Relaxed surfaces of ScWOs (Cmcm)

Miller indices refer to the conventional cell with roughly a = 5.2 Å, b = 9.1 Å, c = 8.7 Å. A slab's termination, or an adsorbate's site, needn't be the most stable one. Unless it was free, the lattice is the bulk crystal's, which may come from another functional.

A (112) slab (16 Os, 16 Sc and 16 W atoms), relaxed in r2SCAN+rVV10:
48
Lattice="5.2474 0 0 0.0447 12.5616 0 0 0 27.1689" pbc="T T F"
Sc 2.776 0.563 7.68
W 1.256 10.538 7.89
Os 3.988 10.48 8.034
Sc 5.204 7.764 8.226
W 2.625 3.846 8.467
Os 2.677 6.261 8.956
Os 0.17 12.506 9.002
W 2.57 8.867 9.277
Sc 0.022 4.848 9.606
Os 1.484 2.139 9.798
W 4.03 2.139 9.813
Sc 2.691 11.779 10.362
Sc 5.274 9.982 10.609
Os 1.193 7.215 11.003
W 3.918 7.242 10.983
Sc 2.637 4.456 11.369
W 0.028 0.441 11.507
Os 5.247 2.988 11.993
Os 2.631 9.27 12.014
W 5.233 5.597 12.546
Sc 2.624 1.552 12.658
Os 4.061 11.391 13.033
W 1.344 11.347 13.063
Sc 5.256 8.57 13.438
Sc 2.637 6.746 13.731
Os 3.832 3.925 14.135
W 1.302 3.969 14.106
Sc 5.225 1.202 14.511
W 2.66 9.719 14.623
Os 5.262 6.046 15.155
Os 2.646 12.327 15.176
W 2.574 2.313 15.662
Sc 5.256 10.859 15.8
Os 1.453 8.1 16.166
W 3.975 8.074 16.185
Sc 2.619 5.333 16.56
Sc 5.202 3.537 16.807
Os 1.117 0.614 17.371
W 3.819 0.615 17.356
Sc 2.624 10.467 17.563
W 0.076 6.448 17.892
Os 2.476 2.809 18.166
Os 5.217 9.054 18.213
W 5.269 11.469 18.702
Sc 2.69 7.551 18.943
Os 3.906 4.835 19.135
W 1.39 4.777 19.279
Sc 5.072 2.191 19.489

A (110) slab (12 Os, 12 Sc and 12 W atoms), relaxed in r2SCAN+rVV10:
36
Lattice="5.2474 0 0 0 8.6982 0 0 0 26.9936" pbc="T T F"
Sc 2.586 4.825 7.576
W 5.188 6.524 7.615
Sc 2.586 8.223 7.576
W 3.976 2.175 8.177
Os 1.569 2.175 8.393
Os 0.004 0.019 8.87
Os 0.004 4.33 8.87
W 1.292 6.524 9.714
Os 3.812 6.524 9.784
Sc 2.638 0.54 10.501
W 5.233 2.175 10.497
Sc 2.638 3.809 10.501
Sc 5.233 4.877 11.977
W 2.574 6.524 11.966
Sc 5.233 8.17 11.977
W 1.297 2.175 12.724
Os 4.001 2.175 12.682
Os 2.601 0 13.497
Os 2.601 4.349 13.497
Os 1.202 6.524 14.312
W 3.905 6.524 14.269
Sc 5.217 0.528 15.017
W 2.629 2.175 15.027
Sc 5.217 3.821 15.017
Sc 2.564 4.889 16.492
W 5.217 6.524 16.497
Sc 2.564 8.159 16.492
Os 1.391 2.175 17.209
W 3.91 2.175 17.279
Os 5.199 4.368 18.124
Os 5.199 8.679 18.124
Os 3.633 6.524 18.601
W 1.227 6.524 18.817
Sc 2.616 0.476 19.418
W 0.015 2.175 19.378
Sc 2.616 3.873 19.418

A (021) slab (24 Os, 24 Sc and 24 W atoms), relaxed in r2SCAN+rVV10:
72
Lattice="10.1584 0 0 2.6875 10.0985 0 0 0 26.9969" pbc="T T F"
Os 2.81 10.071 7.645
Sc 4.716 1.462 8.016
Sc 6.046 6.49 8.032
Os 7.858 0.612 8.156
Os 9.105 5.688 8.16
Sc 9.721 2.792 8.631
Sc 11.071 7.893 8.633
W 1.898 0.892 9.073
W 2.577 3.387 9.117
W 3.235 5.887 9.11
W 3.884 8.372 9.069
Os 4.982 4.084 9.542
Os 6.314 9.13 9.527
W 6.916 2.215 9.773
W 7.601 4.705 9.773
W 8.284 7.293 9.769
W 8.925 9.784 9.777
Sc 9.292 0.228 10.397
Sc 10.599 5.29 10.401
Os 1.239 2.41 11.017
Os 2.562 7.391 11.021
Sc 4.18 1.59 11.08
Sc 5.534 6.637 11.071
Os 8.778 3.071 11.512
Os 10.124 8.118 11.52
Os 6.221 3.745 11.917
Sc 3.242 4.542 11.91
Os 7.546 8.81 11.909
Sc 4.593 9.592 11.906
Sc 6.982 0.838 12.568
Sc 8.321 5.904 12.571
W 9.998 1.389 13.149
W 10.656 3.926 13.152
W 11.316 6.436 13.153
W 12.013 8.984 13.15
Os 2.363 2.08 13.506
Os 3.695 7.122 13.491
W 4.203 0.218 13.846
W 4.901 2.765 13.844
W 5.561 5.275 13.844
W 6.218 7.813 13.848
Sc 7.896 3.298 14.426
Sc 9.234 8.363 14.429
Os 8.671 0.391 15.088
Sc 2.816 4.66 15.087
Os 9.996 5.456 15.079
Sc 4.153 9.708 15.091
Os 6.092 1.084 15.477
Os 7.438 6.13 15.485
Sc 10.682 2.565 15.926
Sc 12.036 7.612 15.917
Os 3.496 1.81 15.976
Os 4.819 6.791 15.98
Sc 5.617 3.912 16.596
Sc 6.925 8.973 16.6
W 7.932 1.908 17.228
W 8.615 4.497 17.224
W 9.3 6.987 17.224
W 9.979 9.516 17.22
Os 9.902 0.072 17.47
Os 11.235 5.118 17.455
W 2.174 0.829 17.928
W 2.823 3.315 17.887
W 3.481 5.815 17.88
W 4.16 8.31 17.923
Sc 5.145 1.309 18.364
Sc 6.495 6.41 18.366
Os 7.111 3.514 18.837
Os 8.358 8.59 18.841
Sc 10.17 2.712 18.965
Sc 11.501 7.74 18.981
Os 5.936 9.229 19.352

A (111) slab (24 Os, 24 Sc and 24 W atoms), relaxed in r2SCAN+rVV10:
72
Lattice="10.1469 0 0 2.6906 10.144 0 0 0 26.9563" pbc="T T F"
Os 6.313 1.095 7.885
W 3.969 1.594 7.854
W 5.207 6.752 7.977
Sc 0.835 2.552 8.11
Sc 2.226 7.507 8.072
Sc 7.372 8.866 8.574
Sc 5.934 3.77 8.653
W 8.983 4.526 9.148
W 10.315 9.42 9.114
Os 8.337 1.971 9.154
Os 9.639 7.024 9.214
Os 10.056 0.018 9.559
Os 11.418 5.072 9.582
W 3.867 5.639 9.649
W 2.501 0.599 9.671
Os 3.175 3.061 9.676
Os 4.53 8.194 9.709
Sc 5.489 1.21 10.4
Sc 6.836 6.313 10.383
Sc 10.593 2.598 11.095
W 7.663 3.448 11.07
Sc 11.948 7.656 11.088
W 8.95 8.49 11.157
Os 5.06 4.088 11.477
Os 6.392 9.16 11.466
W 2.541 4.718 11.807
W 3.861 9.819 11.812
Sc 8.338 0.471 11.915
Sc 9.674 5.555 11.921
Sc 3.258 1.847 12.541
Sc 4.599 6.934 12.543
W 6.276 2.428 13.124
W 7.587 7.494 13.145
Os 6.916 5.055 13.168
Os 8.28 10.132 13.197
Os 8.797 3.105 13.461
Os 10.152 8.156 13.495
Os 0.522 1.128 13.759
W 1.215 3.767 13.811
Os 1.885 6.206 13.788
W 2.525 8.833 13.832
Sc 4.202 4.327 14.414
Sc 5.544 9.414 14.416
Sc 7.92 0.645 15.041
Sc 9.274 5.705 15.035
W 4.94 1.442 15.145
W 6.261 6.543 15.149
Os 2.41 2.101 15.49
Os 3.742 7.173 15.479
W 9.998 2.771 15.799
Sc 7.001 3.604 15.868
W 11.285 7.813 15.886
Sc 8.356 8.663 15.861
Sc 1.965 4.948 16.573
Sc 3.313 10.051 16.556
Os 4.272 3.067 17.247
W 3.61 0.517 17.285
W 4.935 5.622 17.307
Os 5.627 8.199 17.281
Os 6.202 1.098 17.398
Os 7.53 6.189 17.374
Os 9.309 4.237 17.742
W 8.634 1.841 17.843
W 9.965 6.735 17.808
Os 10.611 9.29 17.802
Sc 2.868 7.49 18.303
Sc 1.43 2.394 18.382
Sc 7.967 8.708 18.846
Sc 6.575 3.754 18.885
W 3.595 4.508 18.979
Os 9.945 0.021 19.071
W 4.832 9.667 19.102

A (111) slab (12 Os, 12 Sc and 12 W atoms), relaxed in r2SCAN+rVV10 with the first 14 atoms held:
36
Lattice="5.2474 0 0 -2.6014 9.8078 0 0 0 26.617" pbc="T T F"
W -0.009 6.486 11.129
Os 0 3.857 11.469
W 0.009 1.228 11.808
Sc 2.63 7.942 11.894
Sc 2.617 2.69 12.563
Os -1.41 5.412 13.191
W 1.304 5.429 13.158
Os 0 7.714 13.478
W 1.297 0.192 13.798
Os 4.012 0.209 13.765
Sc -0.016 2.931 14.393
W 2.592 4.392 15.148
Sc 2.617 7.487 15.062
Os 2.601 1.763 15.488
W 2.64 3.391 7.878
Os 2.558 5.811 7.889
Sc 2.558 0.214 8.073
Sc 0 4.789 8.582
W -1.278 7.544 9.081
Os 1.17 7.547 9.116
Os 2.621 9.715 9.553
Os 1.43 2.279 9.683
W 4.024 2.259 9.685
Sc 2.642 4.993 10.392
Sc 0.011 9.591 11.076
Sc -0.018 5.84 15.868
W 0.039 8.9 15.874
Sc -0.059 0.611 16.554
Os 1.167 3.32 17.235
W 3.798 3.287 17.303
Os 2.535 5.681 17.376
Os -1.266 7.916 17.728
W 1.41 7.89 17.827
Sc 2.497 0.775 18.317
Sc -0.114 5.422 18.845
W -0.048 2.286 18.975

A (011) slab (16 Os, 16 Sc and 16 W atoms), relaxed in r2SCAN+rVV10:
48
Lattice="5.225 0 0 0 12.5896 0 0 0 27.1965" pbc="T T F"
Sc 0 1.053 7.606
W 1.32 10.913 7.901
W 3.905 10.913 7.901
Sc 2.613 8.153 8.253
Os 0 4.095 8.711
Os 2.613 0.21 8.944
Os 0 6.605 8.99
Os 0 9.309 9.256
Sc 2.613 5.098 9.625
W 1.312 2.339 9.883
W 3.913 2.339 9.883
Sc 0 12.14 10.352
Sc 2.613 10.309 10.595
W 1.326 7.553 10.946
W 3.899 7.553 10.946
Sc 0 4.746 11.378
Os 2.613 0.642 11.593
Os 2.613 3.274 12.038
Os 0 9.559 12.027
Os 2.613 5.969 12.488
Sc 0 1.828 12.675
W 1.317 11.631 13.083
W 3.908 11.631 13.083
Sc 2.613 8.851 13.452
Sc 0 7.029 13.744
W 1.296 4.249 14.114
W 3.929 4.249 14.114
Sc 2.613 1.462 14.521
Os 0 9.911 14.709
Os 0 0.016 15.159
Os 2.613 6.32 15.17
Os 0 2.648 15.604
Sc 2.613 11.133 15.819
W 1.286 8.326 16.25
W 3.939 8.326 16.25
Sc 0 5.571 16.601
Sc 2.613 3.74 16.845
W 1.301 0.951 17.314
W 3.924 0.951 17.314
Sc 0 10.782 17.571
Os 2.613 6.57 17.941
Os 2.613 9.275 18.206
Os 0 3.08 18.253
Os 2.613 11.784 18.485
Sc 0 7.727 18.944
W 1.292 4.967 19.295
W 3.933 4.967 19.295
Sc 2.613 2.237 19.59

A (114) slab (24 Os, 24 Sc and 24 W atoms), relaxed in r2SCAN+rVV10:
72
Lattice="5.2474 0 0 0.0894 20.1047 0 0 0 27.3122" pbc="T T F"
W 0.019 4.012 7.582
Sc 0.181 19.491 8.051
W 1.463 2.058 8.467
Os 4.117 2.051 8.501
Sc 2.614 7.861 8.581
Os 0.084 6.088 8.835
Sc 2.663 4.648 9.008
Os 0.107 16.38 9.029
W 3.919 10.634 9.096
Os 1.38 10.518 9.226
W 2.714 0.047 9.401
Sc 0.146 13.322 9.656
W 5.223 8.624 9.944
Sc 2.776 15.241 9.939
W 4.021 18.044 10.295
Os 1.561 18.109 10.307
Sc 0.026 3.782 10.591
Os 2.767 12.238 10.64
Os 2.608 2.243 10.823
Sc 0.038 0.642 10.91
W 1.306 6.565 11.017
Os 3.836 6.526 11.057
W 0.141 15.897 11.376
Sc 2.659 9.296 11.488
Sc 5.285 11.101 11.8
W 2.641 4.537 12.054
W 1.43 13.876 12.341
Os 4.12 13.918 12.353
Sc 2.733 19.821 12.514
Os 5.268 8.174 12.65
Os 0.096 18.223 12.617
Sc 2.733 16.647 12.849
Os 1.241 2.426 13.098
W 3.976 2.463 13.079
W 2.688 11.854 13.309
Sc 0.039 5.219 13.526
Sc 2.652 7.037 13.787
W 0.003 0.402 14.003
Os 1.449 9.83 14.214
W 3.962 9.793 14.233
Sc 5.295 15.714 14.463
Os 2.67 4.083 14.662
Os 2.684 14.137 14.696
Sc 5.294 12.539 14.798
Os 3.908 18.442 14.959
W 1.35 18.484 14.971
W 0.05 7.719 15.258
Sc 2.653 1.155 15.512
Sc 0.032 2.96 15.824
W 2.639 16.464 15.937
W 1.384 5.691 16.295
Os 4.102 5.73 16.255
Sc 2.653 11.614 16.402
Os 0.083 10.013 16.489
Os 5.171 0.018 16.672
Sc 2.665 8.474 16.721
Os 1.219 14.252 17.005
W 4.007 14.316 17.017
W 2.715 3.632 17.368
Sc 5.251 17.12 17.373
Sc 2.634 19.039 17.656
W 5.224 12.209 17.911
Os 1.311 1.738 18.086
W 4.019 1.622 18.216
Sc 5.275 7.608 18.304
Os 2.673 15.98 18.283
Os 2.607 6.168 18.478
Sc 0.077 4.395 18.731
W 1.228 10.198 18.845
Os 3.822 10.205 18.811
Sc 2.599 12.869 19.261
W 2.671 8.244 19.73

A (113) slab (20 Os, 20 Sc and 20 W atoms), relaxed in r2SCAN+rVV10 with the first 19 atoms held:
60
Lattice="5.2474 0 0 -2.5567 16.1388 0 0 0 26.9051" pbc="T T F"
W -1.259 14.144 11.308
Os 1.455 14.176 11.288
Sc 2.617 0.787 11.481
W -0.009 4.792 12.128
Os 2.646 8.505 12.335
W 0.054 12.217 12.541
Sc 5.231 0.084 13.188
Os 3.837 2.834 13.381
W 1.304 2.866 13.361
Sc 2.63 5.674 13.517
Sc 0.016 7.519 13.595
Os 0.045 14.666 13.556
Os -1.191 10.359 13.73
W 1.342 10.327 13.75
Sc 2.662 13.108 13.923
W 2.592 0.976 14.571
Os 0 4.688 14.777
W 2.655 8.4 14.983
Sc 0.029 12.406 15.63
Os 0.102 0.127 7.718
W 2.552 3.851 7.719
Sc -0.02 7.724 8.338
W 1.271 10.539 8.516
Os -1.269 10.445 8.658
Sc 2.763 13.261 8.731
W 3.981 1.913 8.828
Os 1.498 1.978 8.806
Os 2.684 6.033 8.782
Sc 0.143 15.249 8.776
Sc -0.022 4.583 9.09
W 2.577 8.655 9.603
Os 0.108 12.316 9.856
W -2.514 16.028 10.111
Sc 2.61 3.894 10.761
Os 1.19 6.683 10.944
W 3.911 6.707 10.899
Os -0.037 2.335 11.094
Sc 0.02 9.484 11.068
Sc 2.646 11.311 11.147
Os -1.395 15.143 15.844
Sc -0.003 1.901 15.941
W 1.322 15.18 15.861
Sc 2.628 3.728 16.036
Os 2.696 10.85 15.955
Os 1.459 6.532 16.181
W 3.991 6.497 16.217
Sc 0.02 9.331 16.339
W 2.563 13.291 17.092
Os 2.526 0.913 17.236
W 0.081 4.575 17.498
Sc 2.629 8.658 18.01
W -1.441 11.329 18.229
Os 1.154 11.313 18.186
Sc 5.115 0.049 18.328
Os -0.053 7.264 18.32
Sc -0.062 14.093 18.276
Os 3.916 2.795 18.439
W 1.386 2.697 18.587
Sc 2.69 5.5 18.776
W 0.036 9.472 19.336

A (132) slab (20 Os, 20 Sc and 20 W atoms), relaxed in r2SCAN+rVV10:
60
Lattice="9.0629 0 0 0.0259 10.1584 0 0 0 26.1613" pbc="T T F"
W 3.052 8.723 7.58
Sc 7.625 9.998 8.348
Sc 6.184 4.94 8.361
Os 1.026 7.98 8.547
W 5.288 7.935 8.611
Os 4.542 0.194 8.687
W 3.922 2.731 8.712
Os 0.014 5.483 8.707
Os 8.528 3 8.884
Sc 3.039 5.968 8.864
Sc 1.559 0.764 8.99
W 6.142 2.166 9.594
W 7.613 7.294 9.615
Sc 1.589 3.613 10.631
Sc 3.061 8.667 10.596
Os 4.572 4.069 10.728
Os 5.376 6.645 10.719
W 8.335 1.519 10.792
Os 9.079 9.116 10.843
W 0.82 6.579 10.872
Os 3.751 1.475 10.956
Sc 7.609 4.521 11.1
Sc 6.084 9.603 11.097
W 3.074 5.938 11.942
W 1.549 0.843 12.014
Sc 6.041 2.259 12.745
Sc 7.585 7.342 12.789
Os 0.848 5.294 13.033
W 5.334 5.256 13.034
Os 8.266 0.127 13.129
W 3.78 0.165 13.127
Os 0.026 2.711 13.081
Os 4.57 7.79 13.081
Sc 3.074 3.162 13.417
Sc 1.556 8.237 13.372
W 7.566 4.578 14.147
W 6.067 9.642 14.219
Sc 1.506 0.9 15.061
Sc 3.056 5.977 15.064
Os 5.363 3.946 15.205
Os 0.061 6.463 15.319
W 8.32 9.001 15.289
Os 4.542 1.352 15.434
W 0.779 3.902 15.369
Os 3.764 8.934 15.442
Sc 7.525 1.808 15.531
Sc 6.08 6.913 15.565
W 1.528 8.286 16.547
W 2.972 3.255 16.567
Sc 7.555 4.657 17.172
Os 0.587 2.421 17.277
Sc 6.102 9.611 17.297
W 5.192 2.69 17.45
Os 4.573 5.227 17.474
Os 0.064 10.096 17.454
W 3.853 7.645 17.55
Os 8.114 7.599 17.614
Sc 2.931 0.481 17.8
Sc 1.516 5.582 17.813
W 6.089 6.857 18.581

A (130) slab (16 Os, 16 Sc and 16 W atoms), relaxed in r2SCAN+rVV10:
48
Lattice="8.6982 0 0 0 9.0629 0 0 0 25.3865" pbc="T T F"
W 6.524 0.658 7.672
Os 6.524 5.191 7.745
W 2.175 1.505 8.719
W 6.524 7.542 8.707
Os 0.029 0.041 8.845
Os 4.321 0.041 8.845
Sc 0.457 6.046 8.824
Sc 3.892 6.046 8.824
Sc 4.888 2.983 8.861
Sc 8.159 2.983 8.861
Os 2.175 3.66 9.885
W 2.175 8.33 10.041
W 6.524 5.278 10.088
Os 6.524 0.826 10.207
W 2.175 6.064 11.283
Sc 0.551 1.516 11.357
Sc 3.798 1.516 11.357
Os 0.001 4.548 11.383
Os 4.348 4.548 11.383
Sc 4.905 7.575 11.388
Sc 8.142 7.575 11.388
W 6.524 3.018 11.454
W 2.175 3.795 12.616
Os 2.175 8.261 12.589
W 6.524 0.775 12.771
Os 6.524 5.372 12.798
W 2.175 1.552 13.932
Os 4.351 0.022 14.004
Os 8.697 0.022 14.004
Sc 4.9 3.054 14.029
Sc 8.147 3.054 14.029
Sc 0.556 6.058 13.998
Sc 3.793 6.058 13.998
W 6.524 7.569 14.104
Os 2.175 3.744 15.179
W 6.524 5.303 15.345
W 2.175 8.355 15.298
Os 6.524 0.91 15.501
Sc 0.539 1.588 16.526
Sc 3.81 1.588 16.526
Os 4.378 4.529 16.541
Os 8.67 4.529 16.541
Sc 4.806 7.587 16.562
Sc 8.241 7.587 16.562
W 6.524 3.065 16.668
W 2.175 6.091 16.68
Os 2.175 8.443 17.642
W 2.175 3.912 17.715

A (101) slab (20 Os, 20 Sc and 20 W atoms), relaxed in r2SCAN+rVV10:
60
Lattice="9.1016 0 0 0 10.1469 0 0 0 26.0976" pbc="T T F"
Os 7.493 8.108 7.78
Sc 1.634 4.634 8.403
Sc 2.896 9.71 8.367
W 0.683 7.581 8.6
W 5.271 7.584 8.565
W 8.537 2.405 8.677
W 3.89 2.621 8.655
Os 9.054 10.026 8.708
Os 4.61 4.998 8.794
Sc 6.124 0.35 8.924
Sc 7.51 5.53 8.892
Os 1.722 1.859 9.588
Os 2.894 6.931 9.579
Sc 6.104 3.244 10.618
Sc 7.554 8.288 10.583
Os 9.078 3.727 10.729
Os 4.549 8.772 10.74
W 3.881 1.209 10.76
W 8.351 1.165 10.83
W 0.735 6.276 10.782
W 5.287 6.22 10.87
Sc 3.054 4.153 11.127
Sc 1.507 9.242 11.079
Os 6.174 0.494 11.96
Os 7.491 5.58 11.956
Sc 1.496 1.927 12.728
Sc 3.046 7 12.756
Os 4.551 2.383 13.049
W 0.754 4.915 13.033
Os 0 7.456 13.049
W 3.792 9.981 13.006
W 5.309 4.931 13.092
W 8.348 9.998 13.064
Sc 6.056 7.913 13.342
Sc 7.606 2.839 13.37
Os 2.928 4.271 14.137
Os 1.611 9.332 14.142
Sc 6.047 0.613 14.971
Sc 7.595 5.671 15.018
W 3.815 8.693 15.227
W 0.75 3.6 15.268
W 5.221 3.556 15.337
W 8.367 8.637 15.316
Os 0.024 1.039 15.369
Os 4.552 6.141 15.358
Sc 2.998 1.521 15.479
Sc 1.547 6.625 15.515
Os 7.38 2.907 16.509
Os 6.208 7.982 16.518
Sc 2.977 4.416 17.173
Sc 1.592 9.383 17.205
Os 4.492 9.915 17.304
W 5.212 2.145 17.442
W 0.565 2.361 17.421
Os 0.048 4.886 17.39
W 3.831 7.329 17.533
W 8.418 7.331 17.498
Sc 7.468 0.132 17.695
Sc 6.205 5.203 17.731
Os 1.609 6.804 18.318

A (021) slab (12 Os, 12 Sc and 12 W atoms), relaxed in r2SCAN+rVV10 with the first 15 atoms held:
36
Lattice="5.225 0 0 -2.6125 9.8168 0 0 0 26.5715" pbc="T T F"
Os 2.613 0.571 11.049
Sc 2.613 3.619 11.057
Os 0 7.707 11.482
Sc 0 1.978 11.908
Os 0 5.026 11.915
Sc 2.613 6.534 12.582
W -1.319 9.288 13.152
W 1.319 9.288 13.152
Os 2.613 1.744 13.498
W 1.294 4.017 13.845
W 3.931 4.017 13.845
Sc 0 6.771 14.415
Sc 0 1.51 15.089
Os 2.613 8.278 15.082
Os 2.613 5.597 15.515
Os 0 0.026 7.656
Sc 2.613 4.163 8.002
Os 2.613 7.366 8.147
Sc 0 8.66 8.585
W 1.322 1.566 9.096
W 3.903 1.566 9.096
Os 0 3.737 9.527
W -1.288 6.092 9.776
W 1.288 6.092 9.776
Sc 2.613 8.886 10.388
Sc 0 9.655 15.911
Os 2.613 2.915 16.005
Sc 0 4.402 16.6
W -1.322 7.169 17.227
W 1.322 7.169 17.227
Os 2.613 9.528 17.475
W 1.321 1.841 17.876
W 3.904 1.841 17.876
Sc 2.613 4.627 18.381
Os 0 5.931 18.842
Sc 0 9.133 18.961
